Relaxed structures from a DFT study of AlB2 (P6/mmm)

They can include metastable forms and reference structures, such as a clean host or a free molecule. Learned potentials proposed many of the starting structures, and made any amorphous part.

A crystal (AlB2), relaxed in rev-vdW-DF2:
3
Lattice="3.0044 0 0 -1.5022 2.6019 0 0 0 3.286" pbc="T T T"
Al 0 0 0
B 1.502 0.867 1.643
B 0 1.735 1.643
